Relaxed point defects in PAc (R-3m)

Each is one defect in a periodic cell, named by the atoms that it adds and removes. Nearby atoms may have rearranged, and its site needn't be the most stable one. Unless it was free, the lattice is the bulk crystal's, which may come from another functional.

Ac in place of one P atom (Ac37P35, charge +1, atomic moments summing to 0.3 μB), relaxed in r2SCAN:
72
Lattice="-8.8849 0 0 -4.4425 -7.6946 0 -4.4425 -2.5649 33.2697" pbc="T T T"
P -6.674 -3.852 0.02
P -11.092 -3.848 0.004
P -8.89 -0.013 0.028
Ac -11.082 -6.415 1.892
Ac -6.652 -6.416 1.896
Ac -8.868 -2.569 1.896
Ac -4.426 -2.565 1.889
P -8.876 -5.138 3.675
P -4.43 -5.137 3.659
P -6.648 -1.285 3.668
P -2.215 -1.288 3.677
Ac -13.303 -7.693 5.534
Ac -8.86 -7.692 5.54
Ac -11.082 -3.846 5.537
Ac -6.637 -3.845 5.536
P -11.104 -6.426 7.407
P -6.656 -6.426 7.404
P -8.881 -2.58 7.399
P -4.438 -2.581 7.405
Ac -13.326 -7.715 9.322
Ac -8.885 -7.715 9.321
Ac -11.107 -3.865 9.325
Ac -6.662 -3.864 9.323
P -8.881 -5.149 11.136
P -4.438 -5.148 11.14
P -6.654 -1.299 11.141
P -2.219 -1.3 11.14
Ac -11.104 -6.433 12.968
Ac -6.666 -6.435 12.967
Ac -8.886 -2.59 12.959
Ac -4.442 -2.59 12.969
P -13.331 -7.723 14.785
P -8.886 -7.721 14.806
P -11.097 -3.871 14.8
P -6.673 -3.874 14.793
Ac -13.333 -5.161 16.586
Ac -8.89 -5.156 16.607
Ac -11.098 -1.309 16.598
Ac -6.679 -1.314 16.595
P -11.136 -6.451 18.449
P -4.455 -2.605 18.418
P -6.644 -6.444 18.474
P -8.895 -2.601 18.49
Ac -8.896 -7.742 20.14
Ac -11.141 -3.878 20.221
Ac -6.642 -3.87 20.214
Ac -13.337 -7.729 20.263
P -8.895 -5.106 21.987
P -15.577 -9.048 22.073
P -11.122 -9.049 22.106
P -13.315 -5.202 22.348
Ac -10.812 -6.516 23.716
Ac -6.967 -6.529 23.718
Ac -8.892 -2.597 23.847
Ac -4.466 -2.446 23.812
Ac -13.347 -5.475 25.464
P -8.844 -7.755 25.902
P -11.025 -3.895 25.906
P -6.813 -3.914 25.903
Ac -8.883 -2.562 27.896
Ac -4.442 -2.493 27.88
Ac -10.919 -6.426 27.999
Ac -6.856 -6.419 27.996
P -13.329 -5.181 29.469
P -11.111 -9.004 29.632
P -15.569 -8.996 29.655
P -8.904 -5.091 29.7
Ac -13.319 -7.696 31.5
Ac -11.116 -3.837 31.534
Ac -6.63 -3.842 31.53
Ac -8.878 -7.71 31.571
P -8.88 -2.58 33.256

Ac in place of one P atom (Ac37P35, charge +5, atomic moments summing to 0.2 μB), loosely relaxed in r2SCAN:
72
Lattice="-8.8849 0 0 -4.4425 -7.6946 0 -4.4425 -2.5649 33.2697" pbc="T T T"
P -8.891 -0.027 0.017
Ac -11.066 -6.404 1.976
Ac -6.646 -6.407 1.976
Ac -8.857 -2.558 1.975
Ac -4.412 -2.551 1.965
P -4.433 -5.142 3.638
P -8.875 -5.14 3.662
P -6.649 -1.294 3.655
P -2.219 -1.295 3.659
Ac -13.287 -7.675 5.565
Ac -8.847 -7.677 5.576
Ac -11.069 -3.835 5.574
Ac -6.622 -3.833 5.574
P -11.103 -6.426 7.4
P -6.653 -6.427 7.399
P -8.878 -2.574 7.394
P -4.434 -2.576 7.4
Ac -13.302 -7.691 9.306
Ac -8.861 -7.689 9.303
Ac -11.08 -3.848 9.3
Ac -6.639 -3.847 9.298
P -8.872 -5.138 11.148
P -6.649 -1.297 11.144
P -2.215 -1.296 11.142
P -4.431 -5.136 11.151
Ac -11.079 -6.413 12.89
Ac -6.639 -6.416 12.891
Ac -8.862 -2.554 12.893
Ac -4.416 -2.555 12.902
P -13.324 -7.708 14.802
P -8.884 -7.709 14.825
P -11.1 -3.869 14.805
P -6.67 -3.87 14.801
Ac -13.309 -5.129 16.485
Ac -8.865 -5.12 16.492
Ac -11.074 -1.284 16.475
Ac -6.656 -1.287 16.477
P -4.457 -2.598 18.448
P -11.148 -6.445 18.484
P -6.655 -6.438 18.482
P -8.896 -2.598 18.505
Ac -8.88 -7.724 20.019
Ac -11.106 -3.836 20.076
Ac -6.639 -3.846 20.093
Ac -13.327 -7.706 20.159
P -8.904 -5.072 21.992
P -15.6 -9.058 22.116
P -11.131 -9.044 22.135
P -13.382 -5.326 22.523
Ac -10.824 -6.472 23.642
Ac -7.003 -6.51 23.671
Ac -8.9 -2.599 23.775
Ac -4.463 -2.496 23.796
Ac -13.371 -5.517 25.818
P -8.948 -7.774 25.872
P -6.829 -3.982 25.876
P -11.075 -3.926 25.878
Ac -4.452 -2.5 27.949
Ac -8.89 -2.583 27.977
Ac -6.97 -6.489 28.072
Ac -10.841 -6.448 28.098
P -13.377 -5.3 29.273
P -15.59 -9.045 29.626
P -11.121 -9.029 29.608
P -8.897 -5.069 29.744
Ac -13.317 -7.699 31.579
Ac -6.627 -3.837 31.635
Ac -8.872 -7.715 31.711
Ac -11.099 -3.828 31.654
P -8.886 -2.594 33.235
P -15.532 -6.427 33.254
P -11.136 -6.434 33.255

Ac in place of one P atom (Ac37P35, charge -3, atomic moments summing to 0.3 μB), relaxed in r2SCAN:
72
Lattice="-8.8849 0 0 -4.4425 -7.6946 0 -4.4425 -2.5649 33.2697" pbc="T T T"
P -11.083 -3.882 0.018
P -6.68 -3.884 0.027
P -4.449 -0.023 0.015
P -8.891 -0.036 0.055
Ac -11.102 -6.443 1.833
Ac -6.675 -6.447 1.833
Ac -8.892 -2.597 1.833
Ac -4.451 -2.594 1.817
P -8.873 -5.143 3.688
P -4.43 -5.138 3.677
P -6.64 -1.298 3.681
P -2.209 -1.301 3.684
Ac -13.324 -7.715 5.477
Ac -8.881 -7.715 5.482
Ac -11.101 -3.871 5.483
Ac -6.656 -3.87 5.484
P -11.09 -6.424 7.403
P -6.64 -6.422 7.405
P -8.866 -2.569 7.404
P -4.426 -2.572 7.404
Ac -13.306 -7.703 9.322
Ac -8.865 -7.702 9.319
Ac -11.084 -3.857 9.316
Ac -6.643 -3.857 9.318
P -8.861 -5.122 11.12
P -4.416 -5.119 11.125
P -6.634 -1.278 11.124
P -2.198 -1.279 11.118
Ac -11.096 -6.428 12.977
Ac -6.65 -6.428 12.978
Ac -8.874 -2.574 12.979
Ac -4.431 -2.576 12.982
P -13.314 -7.696 14.766
P -8.87 -7.691 14.775
P -6.655 -3.851 14.764
P -11.089 -3.847 14.771
Ac -13.323 -5.139 16.607
Ac -8.883 -5.139 16.612
Ac -11.1 -1.296 16.609
Ac -6.661 -1.298 16.608
P -11.117 -6.419 18.427
P -6.658 -6.416 18.433
P -8.883 -2.569 18.439
P -4.442 -2.574 18.415
Ac -13.331 -7.696 20.227
Ac -8.89 -7.71 20.167
Ac -11.125 -3.844 20.203
Ac -6.644 -3.848 20.208
P -8.904 -5.098 22.033
P -15.574 -8.996 22.082
P -11.122 -9.011 22.084
P -13.331 -5.166 22.21
Ac -10.938 -6.426 23.73
Ac -6.838 -6.408 23.729
Ac -8.885 -2.552 23.812
Ac -4.445 -2.501 23.827
P -8.877 -7.771 25.817
P -11.045 -3.918 25.839
P -6.809 -3.907 25.816
Ac -13.366 -5.487 26.34
Ac -8.899 -2.603 27.902
Ac -4.474 -2.44 27.949
Ac -7.013 -6.574 28.025
Ac -10.8 -6.548 28.031
P -13.329 -5.191 29.431
P -15.561 -9.063 29.675
P -11.139 -9.072 29.658
P -8.9 -5.098 29.751
Ac -13.344 -7.73 31.445
Ac -11.141 -3.884 31.498
Ac -6.644 -3.879 31.499
Ac -8.905 -7.742 31.556
